Relaxed crystal structures

PaCoAs (P3m1), relaxed in r2SCAN:
{"group": "P3m1", "cell": {"a": 4.029, "c": 3.773}, "sites": [["Pa", "1a", 0, 0, 0], ["Co", "1b", "1/3", "2/3", 0.4208], ["As", "1c", "2/3", "1/3", 0.5104]]}

ThCoSn (P-62m), relaxed in r2SCAN:
{"group": "P-62m", "cell": {"a": 7.339, "c": 4.053}, "sites": [["Th", "3f", 0.4142, 0, 0], ["Co", "1a", 0, 0, 0], ["Co", "2d", "1/3", "2/3", 0.5], ["Sn", "3g", 0.7523, 0, 0.5]]}

NdCoGa (Pnma), relaxed in r2SCAN:
{"group": "Pnma", "cell": {"a": 7.535, "b": 4.558, "c": 6.796}, "sites": [["Nd", "4c", 0.0351, 0.25, 0.1858], ["Co", "4c", 0.3587, 0.25, 0.9321], ["Ga", "4c", 0.187, 0.25, 0.615]]}

NdCoGa (Pnma), no spin, relaxed in r2SCAN:
{"group": "Pnma", "cell": {"a": 7.341, "b": 4.549, "c": 6.68}, "sites": [["Nd", "4c", 0.0383, 0.25, 0.1869], ["Co", "4c", 0.3595, 0.25, 0.9369], ["Ga", "4c", 0.1864, 0.25, 0.6193]]}

ErCoGa (Pnma), relaxed in r2SCAN:
{"group": "Pnma", "cell": {"a": 7.094, "b": 4.376, "c": 6.767}, "sites": [["Er", "4c", 0.0209, 0.25, 0.1957], ["Co", "4c", 0.3452, 0.25, 0.9304], ["Ga", "4c", 0.1954, 0.25, 0.6047]]}

ErCoGa (Pnma), relaxed in PBEsol:
{"group": "Pnma", "cell": {"a": 6.877, "b": 4.329, "c": 6.693}, "sites": [["Er", "4c", 0.0229, 0.25, 0.195], ["Co", "4c", 0.3474, 0.25, 0.9387], ["Ga", "4c", 0.196, 0.25, 0.6084]]}

TbCoGe (Pnma), relaxed in r2SCAN:
{"group": "Pnma", "cell": {"a": 7.026, "b": 4.304, "c": 7.065}, "sites": [["Tb", "4c", 0.0205, 0.25, 0.2004], ["Co", "4c", 0.3433, 0.25, 0.9305], ["Ge", "4c", 0.2006, 0.25, 0.6026]]}

Mg4Co4Ge4H (P-42m), relaxed in r2SCAN:
{"group": "P-42m", "cell": {"a": 5.438, "c": 6.246}, "sites": [["Mg", "4n", 0.2416, 0.2416, 0.326], ["Co", "1a", 0, 0, 0], ["Co", "1d", 0.5, 0.5, 0], ["Co", "2e", 0.5, 0, 0], ["Ge", "4n", 0.2546, 0.2546, 0.784], ["H", "1c", 0, 0, 0.5]]}
